Relaxed surfaces of Sc4SbTe4 (I4/m)

Miller indices refer to the conventional cell with roughly a = 9.2 Å, c = 5.8 Å. A slab's termination, or an adsorbate's site, needn't be the most stable one. Unless it was free, the lattice is the bulk crystal's, which may come from another functional.

A (310) slab (4 Sb, 16 Sc and 16 Te atoms), relaxed in r2SCAN+rVV10:
36
Lattice="5.8875 0 0 2.9437 14.5037 0 0 0 23.7746" pbc="T T F"
Te 5.887 0.034 7.036
Te 5.887 11.582 7.342
Sb 5.887 5.756 7.398
Te 2.944 8.854 7.399
Te 2.944 2.853 7.469
Sc 5.887 2.986 7.711
Sc 5.887 8.499 7.677
Sc 2.944 0.017 7.8
Sc 2.944 11.722 7.763
Sc 5.887 5.769 10.237
Sc 2.944 2.834 10.437
Te 2.944 5.788 10.387
Sc 2.944 8.717 10.4
Sc 5.887 11.684 10.353
Te 5.887 2.836 10.53
Te 5.887 8.717 10.503
Te 2.944 11.674 10.52
Sb 5.887 14.496 10.535
Te 5.887 5.866 13.245
Sb 2.944 8.71 13.239
Sc 2.944 5.868 13.337
Te 5.887 11.532 13.254
Te 2.944 14.489 13.271
Te 2.944 2.915 13.388
Sc 2.944 11.522 13.422
Sc 5.887 14.489 13.375
Sc 5.887 2.933 13.538
Sc 2.944 8.685 15.975
Sc 5.887 11.484 16.012
Sc 5.887 0.203 16.097
Sc 5.887 5.716 16.063
Te 2.944 5.849 16.306
Sb 5.887 2.947 16.376
Te 2.944 11.624 16.432
Te 5.887 14.352 16.376
Te 5.887 8.668 16.738

A (101) slab (3 Sb, 12 Sc and 12 Te atoms), relaxed in r2SCAN+rVV10:
27
Lattice="7.123 0 0 1.2166 7.0183 0 0 0 28.806" pbc="T T F"
Te 1.173 4.851 7.381
Te 4.775 2.841 8.327
Sc 6.135 0.292 8.363
Sc 3.399 5.376 9.097
Sb 1.39 1.09 9.33
Sc 7.191 3.591 9.781
Te 5.901 6.177 10.471
Sc 3.596 1.873 10.895
Te 2.344 4.456 11.517
Te 6.001 2.581 12.368
Sc 4.811 5.187 13.022
Te 2.323 0.808 13.342
Sc 1.149 3.447 14.001
Sb 7.123 5.995 14.403
Sc 4.757 1.524 14.805
Te 3.584 4.163 15.463
Sc 2.312 6.802 15.784
Te 7.029 2.389 16.438
Te 3.562 0.515 17.289
Sc 2.311 3.098 17.911
Te 1.222 5.812 18.335
Sc 5.838 1.379 19.025
Sb 4.517 3.881 19.476
Sc 3.724 6.613 19.709
Sc 6.894 4.679 20.443
Te 1.132 2.13 20.479
Te 4.734 0.12 21.425

A (100) slab (3 Sb, 12 Sc and 12 Te atoms), relaxed in r2SCAN+rVV10:
27
Lattice="5.8875 0 0 0 9.173 0 0 0 27.8939" pbc="T T F"
Te 2.944 5.393 7.376
Sc 0 5.246 7.854
Te 0 2.579 8.483
Sc 2.944 2.737 8.724
Sb 2.944 0.035 9.267
Sc 2.944 6.568 10.143
Te 0 6.495 10.303
Sc 0 3.685 11.287
Te 2.944 3.765 11.352
Sc 2.944 0.871 12.003
Te 0 0.873 12.061
Te 2.944 7.328 13.036
Sc 0 7.277 13.107
Sb 0 4.586 13.947
Sc 0 1.896 14.787
Te 2.944 1.845 14.858
Te 0 8.3 15.833
Sc 2.944 8.302 15.891
Te 2.944 5.408 16.542
Sc 0 5.488 16.607
Te 0 2.678 17.591
Sc 2.944 2.605 17.75
Sb 2.944 9.138 18.627
Sc 2.944 6.436 19.17
Te 0 6.594 19.411
Sc 0 3.927 20.039
Te 2.944 3.78 20.517

A (112) slab (4 Sb, 16 Sc and 16 Te atoms), relaxed in r2SCAN+rVV10:
36
Lattice="7.123 0 0 0 12.9725 0 0 0 26.1957" pbc="T T F"
Te 5.229 1.337 7.436
Te 0.019 9.19 8.411
Sc 6.312 11.868 8.454
Sb 1.742 12.831 8.658
Sc 0.31 2.187 8.963
Te 2.483 3.947 9.47
Sc 2.275 10.288 9.818
Sc 3.77 1.369 9.974
Te 3.565 7.738 10.023
Te 4.749 11.644 10.792
Sc 4.654 5.236 10.956
Sc 5.976 8.963 11.065
Te 5.962 2.621 11.328
Sb 7.106 6.452 11.643
Sc 1.254 4 12.202
Te 1.138 10.424 12.378
Te 2.346 1.267 12.65
Sc 2.281 7.732 12.671
Te 3.561 5.22 13.546
Sc 3.626 11.727 13.525
Te 4.768 9.034 13.817
Sc 4.652 2.486 13.994
Sb 5.923 0.034 14.553
Te 7.068 3.865 14.867
Sc 7.053 10.496 15.131
Sc 1.253 1.25 15.24
Te 1.158 7.814 15.403
Sc 2.137 5.118 16.222
Te 2.342 11.72 16.173
Sc 3.631 9.171 16.378
Te 3.423 2.539 16.725
Sc 5.597 4.299 17.233
Sb 4.164 6.628 17.537
Sc 6.718 7.591 17.741
Te 5.887 10.268 17.785
Te 0.678 5.15 18.76

A (213) slab (6 Sb, 24 Sc and 24 Te atoms), relaxed in r2SCAN+rVV10:
54
Lattice="7.123 0 0 1.2166 19.6426 0 0 0 26.6217" pbc="T T F"
Te 5.278 1.886 7.434
Te 1.334 16.321 7.696
Sc 7.595 18.968 8.079
Sb 1.802 0.25 8.433
Sc 0.34 2.491 9.097
Te 4.896 14.636 9.079
Sc 3.59 17.22 9.237
Te 7.058 9.57 9.469
Te 2.485 4.2 9.816
Sc 3.808 1.577 9.945
Sc 6.156 12.184 9.867
Sc 7.308 15.77 10.293
Te 6.055 18.446 10.385
Sb 1.437 13.22 10.527
Te 3.468 7.928 10.89
Sc 2.146 10.522 11.034
Te 5.953 2.687 11.474
Sc 4.611 5.33 11.465
Sc 3.668 14.379 11.777
Te 2.44 17.049 11.79
Sc 5.887 8.97 12.078
Te 4.653 11.647 12.17
Sb 7.063 6.412 12.314
Sc 1.241 3.914 12.53
Te 2.37 1.124 12.585
Te 6.112 15.458 13.029
Sc 4.904 18.145 13.098
Sc 2.219 7.557 13.524
Te 1.011 10.244 13.592
Te 3.537 4.936 14.036
Sc 4.665 2.146 14.092
Sb 7.183 19.29 14.307
Te 2.47 14.056 14.451
Sc 1.236 16.733 14.543
Te 4.683 8.653 14.832
Sc 3.455 11.324 14.845
Te 7.077 3.373 15.148
Sc 1.296 0.73 15.157
Sc 4.977 15.18 15.588
Te 3.655 17.774 15.732
Sb 5.686 12.482 16.094
Te 1.068 7.256 16.236
Sc 6.938 9.932 16.329
Sc 2.098 4.482 16.677
Te 3.422 1.859 16.806
Sc 0.967 13.519 16.755
Te 7.188 16.132 17.152
Sc 3.533 8.483 17.385
Sc 5.566 3.569 17.524
Te 2.227 11.066 17.543
Sb 4.104 5.81 18.189
Sc 6.651 6.734 18.543
Te 5.789 9.381 18.926
Te 0.629 4.174 19.188

A (201) slab (6 Sb, 24 Sc and 24 Te atoms), relaxed in r2SCAN+rVV10:
54
Lattice="9.173 0 0 0 14.9263 0 0 0 26.8925" pbc="T T F"
Te 0.664 10.777 7.421
Te 1.603 0.118 7.76
Sc 7.292 11.446 8.583
Sb 4.636 12.119 8.676
Sc 8.31 0.627 9.008
Te 5.496 1.223 9.173
Sc 1.946 12.613 9.341
Sc 0.634 8.946 9.546
Te 6.258 5.24 9.586
Sc 2.67 1.468 10.061
Te 7.085 9.147 10.1
Te 8.325 13.215 10.542
Sb 0.08 2.492 10.711
Sc 3.818 5.711 10.832
Te 0.962 6.35 10.788
Sc 5.436 13.731 10.897
Sc 6.488 2.952 11.344
Te 1.917 10.442 11.454
Sc 7.271 6.826 11.813
Te 2.704 14.239 11.826
Te 3.661 3.29 12.205
Sc 8.232 10.825 12.256
Sb 4.618 7.543 12.617
Sc 0.901 4.153 12.834
Te 5.46 11.536 12.89
Sc 1.873 8.036 13.11
Te 6.432 0.56 13.204
Te 7.328 4.581 13.688
Sc 2.714 12.032 13.783
Te 8.299 8.531 14.002
Sc 3.686 0.988 14.059
Sb 9.141 12.524 14.276
Sc 5.527 9.242 14.636
Te 0.925 1.85 14.688
Te 1.882 5.828 15.067
Sc 6.489 13.241 15.079
Te 2.669 9.625 15.438
Sc 7.272 2.189 15.548
Sc 8.323 6.336 15.996
Te 3.624 13.717 16.104
Sc 0.769 14.356 16.061
Sb 4.506 2.649 16.182
Te 5.434 6.852 16.35
Sc 1.916 3.673 16.832
Te 6.674 10.92 16.792
Sc 3.953 11.121 17.346
Te 7.501 14.827 17.307
Sc 2.641 7.455 17.551
Te 8.263 3.918 17.72
Sc 5.45 4.513 17.885
Sb 9.124 7.948 18.217
Sc 6.468 8.621 18.309
Te 2.983 5.023 19.133
Te 3.922 9.29 19.472

A (150) slab (6 Sb, 24 Sc and 24 Te atoms), relaxed in r2SCAN+rVV10 with the first 23 atoms held:
54
Lattice="5.8875 0 0 2.9437 23.3866 0 0 0 27.9838" pbc="T T F"
Sc 2.944 15.537 11.774
Te 5.887 15.498 11.797
Sb 2.944 8.995 12.193
Sc 2.944 2.453 12.612
Te 5.887 2.492 12.589
Sc 2.944 19.37 12.847
Te 5.887 19.393 12.886
Te 2.944 12.989 13.299
Sc 5.887 13.011 13.338
Sc 2.944 6.542 13.573
Te 5.887 6.503 13.596
Sb 2.944 0 13.992
Sc 5.887 16.845 14.411
Te 2.944 16.884 14.388
Sc 2.944 10.375 14.646
Te 5.887 10.398 14.685
Te 2.944 3.994 15.098
Sc 5.887 4.017 15.137
Te 2.944 20.895 15.395
Sc 5.887 20.934 15.372
Sb 5.887 14.392 15.791
Sc 5.887 7.85 16.21
Te 2.944 7.889 16.187
Te 2.944 22.816 7.407
Sc 5.887 22.779 7.882
Sb 5.887 3.649 8.593
Te 5.887 20.307 9.058
Te 2.944 13.873 9.199
Sc 2.944 20.488 9.27
Sc 5.887 13.804 9.635
Sc 5.887 1.212 9.853
Te 2.944 1.156 9.997
Sb 2.944 17.956 10.374
Te 5.887 11.323 10.791
Sc 5.887 4.86 11.049
Sc 2.944 11.442 10.96
Te 2.944 5.015 11.095
Sc 5.887 21.984 11.555
Te 2.944 22.055 11.616
Te 5.887 1.387 16.279
Sc 2.944 1.386 16.456
Sc 2.944 18.404 16.633
Sc 5.887 11.927 17.024
Te 5.887 18.343 17.003
Te 2.944 12.075 17.203
Sb 5.887 5.426 17.632
Sc 2.944 22.555 17.926
Te 5.887 22.149 18.022
Sc 2.944 9.591 18.356
Sc 5.887 2.892 18.706
Te 5.887 9.512 18.791
Te 2.944 3.129 18.911
Sc 2.944 0.641 20.038
Te 5.887 0.504 20.552

A (301) slab (4 Sb, 16 Sc and 16 Te atoms), relaxed in r2SCAN+rVV10:
36
Lattice="9.173 0 0 4.5865 9.9512 0 0 0 26.3559" pbc="T T F"
Te 8.475 3.143 7.447
Te 12.107 9.018 8.463
Sc 1.845 2.676 8.703
Sb 4.504 2.021 8.904
Sc 8.561 5.338 9.177
Sc 7.194 1.666 9.678
Te 11.283 5.226 9.738
Sc 5.37 8.746 9.778
Te 8.223 8.13 9.895
Te 0.826 1.308 10.968
Sc 11.097 7.835 10.953
Te 7.248 4.235 11.326
Sc 3.718 0.857 11.389
Sb 4.57 7.26 11.87
Sc 10.107 3.977 12.175
Te 6.414 0.442 12.358
Sc 7.312 6.957 12.5
Te 3.703 3.375 12.925
Te 10.057 6.576 13.431
Sc 6.448 2.994 13.856
Te 7.346 9.509 13.998
Sc 3.653 5.974 14.181
Sb 9.19 2.691 14.486
Te 6.511 5.716 15.03
Sc 10.042 9.094 14.967
Sc 2.663 2.116 15.403
Te 12.933 8.643 15.388
Te 5.536 1.821 16.461
Sc 8.389 1.206 16.578
Te 2.477 4.726 16.618
Sc 6.566 8.285 16.678
Sc 5.198 4.613 17.179
Sb 9.255 7.93 17.452
Sc 11.915 7.275 17.653
Te 1.652 0.933 17.892
Te 5.285 6.809 18.909
